Relaxed structures from a DFT study of these cases:
- F in place of one Ni atom 0.2 Å below the Al/Ni-terminated NiAl(110) surface
- F in place of one Ni atom 2.1 Å below the Al/Ni-terminated NiAl(110) surface
- F in place of one Ni atom 4.2 Å below the Al/Ni-terminated NiAl(110) surface

They can include metastable forms, forms that only their symmetry keeps from distorting, and reference structures, such as a clean host or a free molecule. Many lattices were held, and may come from another functional. Learned potentials proposed many of the starting structures, and made any amorphous part.

A slab (36 Al, 1 F and 35 Ni atoms), relaxed in rev-vdW-DF2 with the first 24 atoms held:
72
Lattice="8.6358 0 0 -2.8786 8.1419 0 0 0 23.7" pbc="T T F"
Ni 0 0 5.5
Al 6.237 0.678 5.5
Ni 3.838 1.357 5.5
Al 1.439 2.035 5.5
Ni -0.96 2.714 5.5
Al 5.277 3.392 5.5
Ni 2.879 4.071 5.5
Al 0.48 4.75 5.5
Ni -1.919 5.428 5.5
Al 4.318 6.106 5.5
Ni 1.919 6.785 5.5
Al -0.48 7.463 5.5
Al 4.318 0 7.535
Ni 1.919 0.678 7.535
Al -0.48 1.357 7.535
Ni 5.757 2.035 7.535
Al 3.358 2.714 7.535
Ni 0.959 3.392 7.535
Al -1.439 4.071 7.535
Ni 4.798 4.75 7.535
Al 2.399 5.428 7.535
Ni 0 6.106 7.535
Al -2.399 6.785 7.535
Ni 3.838 7.463 7.535
Al 6.235 0.681 9.565
Ni 3.833 1.348 9.568
Al 1.438 2.034 9.578
Ni -0.96 2.723 9.553
Al 5.271 3.389 9.562
Ni 2.873 4.074 9.57
Al 0.477 4.76 9.577
Ni 6.715 5.424 9.558
Al 4.315 6.103 9.564
Ni 1.919 6.787 9.562
Al -0.478 7.454 9.578
Ni 5.753 8.134 9.561
Ni 1.931 0.646 11.62
Al -0.478 1.364 11.571
Ni 5.746 2.044 11.601
Al 3.347 2.711 11.598
Ni 0.943 3.427 11.611
Al 7.191 4.074 11.592
Ni 4.786 4.735 11.601
Al 2.395 5.429 11.608
Al -2.396 6.776 11.592
Ni 3.836 7.462 11.594
Al 1.438 8.139 11.605
Ni 0.002 6.103 11.668
Ni 0.023 0.017 13.573
Al 6.247 0.696 13.605
Ni 3.82 1.355 13.631
Al 1.437 2.04 13.573
Ni -0.95 2.719 13.589
Al 5.267 3.385 13.646
Ni 2.872 4.065 13.637
Ni 6.715 5.416 13.612
Al 4.331 6.102 13.616
Ni 1.949 6.798 13.635
Al 0.474 4.795 13.739
Al -0.46 7.421 13.732
Ni 1.891 0.776 15.522
Ni 0.994 3.296 15.523
Ni 3.86 7.495 15.479
Ni 5.738 1.986 15.565
Ni 4.844 4.783 15.577
Al 7.207 4.025 15.705
Al -2.393 6.83 15.694
Al 8.142 1.353 15.779
Al 3.382 2.736 15.817
Al 2.39 5.422 15.759
Al 1.391 8.106 15.766
F 1.402 6.58 16.886

A slab (36 Al, 1 F and 35 Ni atoms), relaxed in rev-vdW-DF2 with the first 24 atoms held:
72
Lattice="8.6358 0 0 -2.8786 8.1419 0 0 0 23.7" pbc="T T F"
Ni 0 0 5.5
Al 6.237 0.678 5.5
Ni 3.838 1.357 5.5
Al 1.439 2.035 5.5
Ni -0.96 2.714 5.5
Al 5.277 3.392 5.5
Ni 2.879 4.071 5.5
Al 0.48 4.75 5.5
Ni -1.919 5.428 5.5
Al 4.318 6.106 5.5
Ni 1.919 6.785 5.5
Al -0.48 7.463 5.5
Al 4.318 0 7.535
Ni 1.919 0.678 7.535
Al -0.48 1.357 7.535
Ni 5.757 2.035 7.535
Al 3.358 2.714 7.535
Ni 0.959 3.392 7.535
Al -1.439 4.071 7.535
Ni 4.798 4.75 7.535
Al 2.399 5.428 7.535
Ni 0 6.106 7.535
Al -2.399 6.785 7.535
Ni 3.838 7.463 7.535
Al 6.234 0.68 9.562
Ni 3.835 1.347 9.569
Al 1.439 2.033 9.576
Ni -0.953 2.719 9.553
Al 5.272 3.385 9.558
Ni 2.871 4.071 9.566
Al 0.473 4.758 9.578
Ni 6.707 5.423 9.561
Al 4.31 6.107 9.56
Ni 1.91 6.787 9.564
Al -0.483 7.454 9.579
Ni 5.753 8.139 9.559
Ni 1.919 0.651 11.613
Al -0.479 1.359 11.584
Ni 5.749 2.027 11.595
Al 3.349 2.693 11.6
Ni 0.942 3.415 11.612
Al 7.189 4.069 11.588
Ni 4.779 4.737 11.572
Al 2.385 5.436 11.604
Al 6.227 6.781 11.595
Ni 3.823 7.47 11.589
Al 1.428 8.14 11.615
Ni -0.009 6.104 11.665
Ni 0.007 0.005 13.613
Al 6.258 0.693 13.618
Al 1.429 2.043 13.594
Ni -0.956 2.728 13.603
Al 5.264 3.387 13.603
Ni 2.874 4.061 13.584
Ni 6.719 5.415 13.603
Al 4.317 6.093 13.596
Ni 3.818 1.313 13.702
Al 0.478 4.793 13.736
Ni 1.916 6.809 13.659
Al -0.479 7.436 13.71
Ni 1.809 0.779 15.532
Ni 5.754 2.061 15.536
Ni 4.888 4.751 15.547
Ni 3.813 7.437 15.523
Ni 0.992 3.334 15.552
Al -1.396 4.056 15.72
Al 2.468 5.37 15.688
Al 6.178 6.805 15.672
Al 4.417 0.024 15.801
Al 8.103 1.357 15.787
Al 3.384 2.762 15.751
F 0.464 7.777 17.093

A slab (36 Al, 1 F and 35 Ni atoms), relaxed in rev-vdW-DF2 with the first 24 atoms held:
72
Lattice="8.6358 0 0 -2.8786 8.1419 0 0 0 23.7" pbc="T T F"
Ni 0 0 5.5
Al 6.237 0.678 5.5
Ni 3.838 1.357 5.5
Al 1.439 2.035 5.5
Ni -0.96 2.714 5.5
Al 5.277 3.392 5.5
Ni 2.879 4.071 5.5
Al 0.48 4.75 5.5
Ni -1.919 5.428 5.5
Al 4.318 6.106 5.5
Ni 1.919 6.785 5.5
Al -0.48 7.463 5.5
Al 4.318 0 7.535
Ni 1.919 0.678 7.535
Al -0.48 1.357 7.535
Ni 5.757 2.035 7.535
Al 3.358 2.714 7.535
Ni 0.959 3.392 7.535
Al -1.439 4.071 7.535
Ni 4.798 4.75 7.535
Al 2.399 5.428 7.535
Ni 0 6.106 7.535
Al -2.399 6.785 7.535
Ni 3.838 7.463 7.535
Ni 3.835 1.351 9.547
Al 5.282 3.381 9.543
Ni 0.001 0.004 9.568
Al 6.234 0.679 9.582
Al 1.441 2.032 9.552
Ni -0.951 2.718 9.566
Ni 2.883 4.077 9.611
Al 0.481 4.761 9.561
Ni -1.908 5.439 9.559
Al 4.318 6.119 9.559
Ni 1.924 6.794 9.55
Al -0.474 7.464 9.584
Ni 0.898 3.367 11.55
Ni 4.904 4.76 11.491
Al 4.307 0.009 11.592
Ni 1.899 0.713 11.61
Al 8.117 1.343 11.599
Ni 5.721 2.069 11.622
Al 3.351 2.712 11.598
Al -1.432 4.075 11.601
Al 2.388 5.416 11.616
Ni 0.039 6.085 11.65
Al -2.391 6.802 11.601
Ni 3.817 7.415 11.638
F 2.942 4.704 13.416
Ni 8.607 0.03 13.62
Ni 3.812 1.372 13.615
Al 1.439 2.092 13.63
Ni -0.954 2.712 13.624
Ni 6.638 5.422 13.623
Al -0.552 7.483 13.643
Al 6.219 0.697 13.651
Al 5.268 3.4 13.655
Al 0.422 4.748 13.662
Al 4.299 6.107 13.668
Ni 1.785 6.978 13.674
Ni 1.881 0.746 15.553
Ni 5.71 2.074 15.583
Ni 0.904 3.381 15.624
Ni -0.004 6.111 15.563
Ni 3.777 7.419 15.565
Ni 4.832 4.786 15.68
Al 4.271 0.045 15.801
Al 8.093 1.34 15.77
Al 3.327 2.767 15.757
Al 7.181 4.086 15.785
Al -2.404 6.836 15.767
Al 2.355 5.422 15.861

A slab (36 Al, 1 F and 35 Ni atoms), relaxed in rev-vdW-DF2 with the first 24 atoms held:
72
Lattice="8.6358 0 0 -2.8786 8.1419 0 0 0 23.7" pbc="T T F"
Ni 0 0 5.5
Al 6.237 0.678 5.5
Ni 3.838 1.357 5.5
Al 1.439 2.035 5.5
Ni -0.96 2.714 5.5
Al 5.277 3.392 5.5
Ni 2.879 4.071 5.5
Al 0.48 4.75 5.5
Ni -1.919 5.428 5.5
Al 4.318 6.106 5.5
Ni 1.919 6.785 5.5
Al -0.48 7.463 5.5
Al 4.318 0 7.535
Ni 1.919 0.678 7.535
Al -0.48 1.357 7.535
Ni 5.757 2.035 7.535
Al 3.358 2.714 7.535
Ni 0.959 3.392 7.535
Al -1.439 4.071 7.535
Ni 4.798 4.75 7.535
Al 2.399 5.428 7.535
Ni 0 6.106 7.535
Al -2.399 6.785 7.535
Ni 3.838 7.463 7.535
Ni 3.835 1.351 9.544
Al 5.292 3.373 9.547
Al 4.317 6.129 9.546
Ni 1.919 6.793 9.548
Ni 0.004 0.005 9.578
Al 6.239 0.681 9.594
Al 1.442 2.032 9.561
Ni -0.942 2.714 9.582
Ni 2.894 4.073 9.592
Al 0.486 4.755 9.562
Ni -1.905 5.436 9.559
Al -0.476 7.465 9.58
Ni 4.881 4.781 11.458
Al 4.321 0.003 11.587
Ni 1.914 0.699 11.623
Al 8.129 1.344 11.613
Al 3.35 2.71 11.593
Ni 0.938 3.381 11.585
Al -1.434 4.075 11.614
Al 2.391 5.423 11.594
Ni 0.027 6.095 11.627
Al -2.382 6.791 11.615
Ni 5.711 2.074 11.655
Ni 3.831 7.406 11.653
Ni 0.001 0.013 13.63
Ni 3.854 1.28 13.615
Al 1.468 2.078 13.641
Ni -0.932 2.721 13.633
Ni 6.685 5.404 13.647
Ni 1.885 6.853 13.619
Al -0.5 7.454 13.644
Al 6.245 0.685 13.67
Al 5.264 3.398 13.686
F 3.503 4.289 13.735
Al 0.521 4.735 13.652
Al 4.312 6.085 13.68
Ni 1.926 0.73 15.548
Ni 5.719 2.07 15.593
Ni 0.952 3.368 15.64
Ni 0.03 6.087 15.562
Ni 3.824 7.401 15.58
Al 4.319 0.003 15.765
Al 8.128 1.334 15.769
Al -1.404 4.061 15.79
Ni 4.932 4.809 15.816
Al -2.356 6.834 15.77
Al 3.361 2.723 15.88
Al 2.393 5.412 15.876

A slab (36 Al, 1 F and 35 Ni atoms), relaxed in rev-vdW-DF2 with the first 24 atoms held:
72
Lattice="8.6358 0 0 -2.8786 8.1419 0 0 0 23.7" pbc="T T F"
Ni 0 0 5.5
Al 6.237 0.678 5.5
Ni 3.838 1.357 5.5
Al 1.439 2.035 5.5
Ni -0.96 2.714 5.5
Al 5.277 3.392 5.5
Ni 2.879 4.071 5.5
Al 0.48 4.75 5.5
Ni -1.919 5.428 5.5
Al 4.318 6.106 5.5
Ni 1.919 6.785 5.5
Al -0.48 7.463 5.5
Al 4.318 0 7.535
Ni 1.919 0.678 7.535
Al -0.48 1.357 7.535
Ni 5.757 2.035 7.535
Al 3.358 2.714 7.535
Ni 0.959 3.392 7.535
Al -1.439 4.071 7.535
Ni 4.798 4.75 7.535
Al 2.399 5.428 7.535
Ni 0 6.106 7.535
Al -2.399 6.785 7.535
Ni 3.838 7.463 7.535
Ni 2.728 3.999 9.481
Ni -1.769 5.5 9.481
Al 6.237 0.678 9.561
Ni 3.851 1.416 9.59
Al 1.397 1.995 9.575
Ni 7.629 2.743 9.596
Al 5.279 3.399 9.577
Al 0.48 4.749 9.576
Al 4.316 6.1 9.577
Ni 1.966 6.756 9.596
Al -0.438 7.504 9.575
Ni 5.744 8.083 9.59
F 4.797 4.75 10.956
Ni 1.919 0.678 11.633
Al -0.463 1.363 11.603
Ni 5.787 1.965 11.623
Al 3.359 2.707 11.621
Ni 1.009 3.394 11.614
Al -1.422 4.067 11.62
Al 2.38 5.431 11.62
Ni -0.05 6.104 11.614
Al -2.4 6.791 11.621
Ni 3.807 7.533 11.623
Al 1.421 8.135 11.603
Ni 3.845 1.373 13.625
Ni 7.663 2.719 13.616
Al 5.276 3.41 13.61
Al 4.318 6.088 13.61
Ni 1.931 6.779 13.615
Ni 5.749 8.125 13.625
Al 6.236 0.678 13.675
Al 1.423 2.025 13.658
Ni 2.859 4.059 13.651
Al 0.479 4.749 13.652
Ni -1.901 5.439 13.651
Al -0.465 7.473 13.658
Ni 4.797 4.749 15.537
Ni 1.918 0.678 15.585
Ni 5.746 2.047 15.578
Ni 0.959 3.396 15.579
Ni -0.001 6.102 15.579
Ni 3.848 7.45 15.578
Al 8.15 1.36 15.771
Al 3.359 2.717 15.771
Al 7.194 4.067 15.779
Al 2.4 5.431 15.779
Al 6.235 6.781 15.771
Al 1.444 8.138 15.771

A slab (36 Al, 1 F and 35 Ni atoms), relaxed in rev-vdW-DF2 with the first 24 atoms held:
72
Lattice="8.6358 0 0 -2.8786 8.1419 0 0 0 23.7" pbc="T T F"
Ni 0 0 5.5
Al 6.237 0.678 5.5
Ni 3.838 1.357 5.5
Al 1.439 2.035 5.5
Ni -0.96 2.714 5.5
Al 5.277 3.392 5.5
Ni 2.879 4.071 5.5
Al 0.48 4.75 5.5
Ni -1.919 5.428 5.5
Al 4.318 6.106 5.5
Ni 1.919 6.785 5.5
Al -0.48 7.463 5.5
Al 4.318 0 7.535
Ni 1.919 0.678 7.535
Al -0.48 1.357 7.535
Ni 5.757 2.035 7.535
Al 3.358 2.714 7.535
Ni 0.959 3.392 7.535
Al -1.439 4.071 7.535
Ni 4.798 4.75 7.535
Al 2.399 5.428 7.535
Ni 0 6.106 7.535
Al -2.399 6.785 7.535
Ni 3.838 7.463 7.535
Ni 2.81 4.036 9.518
Ni -1.807 5.434 9.46
Al 6.222 0.686 9.566
Ni 3.819 1.383 9.573
Al 1.395 2.015 9.573
Ni 7.637 2.742 9.584
Al 5.261 3.388 9.567
Al 0.486 4.751 9.578
Al 4.297 6.085 9.574
Ni 1.951 6.771 9.604
Al -0.479 7.48 9.575
Ni 5.723 8.091 9.593
F 4.893 5.337 11.322
Al 4.236 0.017 11.608
Ni 1.879 0.701 11.621
Al 8.127 1.373 11.607
Ni 5.724 2.045 11.616
Al 3.35 2.762 11.607
Ni 0.961 3.393 11.618
Al 7.171 4.066 11.616
Al 2.338 5.436 11.625
Ni -0.109 6.096 11.618
Al 6.191 6.786 11.632
Ni 3.694 7.64 11.669
Ni 3.788 1.398 13.627
Ni 7.619 2.748 13.63
Al 5.232 3.434 13.623
Ni 1.893 6.8 13.61
Ni 5.697 8.12 13.612
Al 6.184 0.719 13.7
Al 1.375 2.037 13.657
Ni 2.817 4.074 13.662
Al 0.446 4.768 13.659
Ni -1.915 5.449 13.717
Al 4.259 6.127 13.692
Al -0.511 7.486 13.661
Ni 1.868 0.696 15.585
Ni 5.701 2.075 15.6
Ni 0.92 3.417 15.586
Ni 4.765 4.754 15.565
Ni -0.028 6.126 15.595
Ni 3.792 7.498 15.626
Al 4.27 0.025 15.783
Al 8.109 1.387 15.779
Al 3.312 2.734 15.786
Al 7.163 4.084 15.812
Al 2.361 5.452 15.797
Al 6.19 6.806 15.79
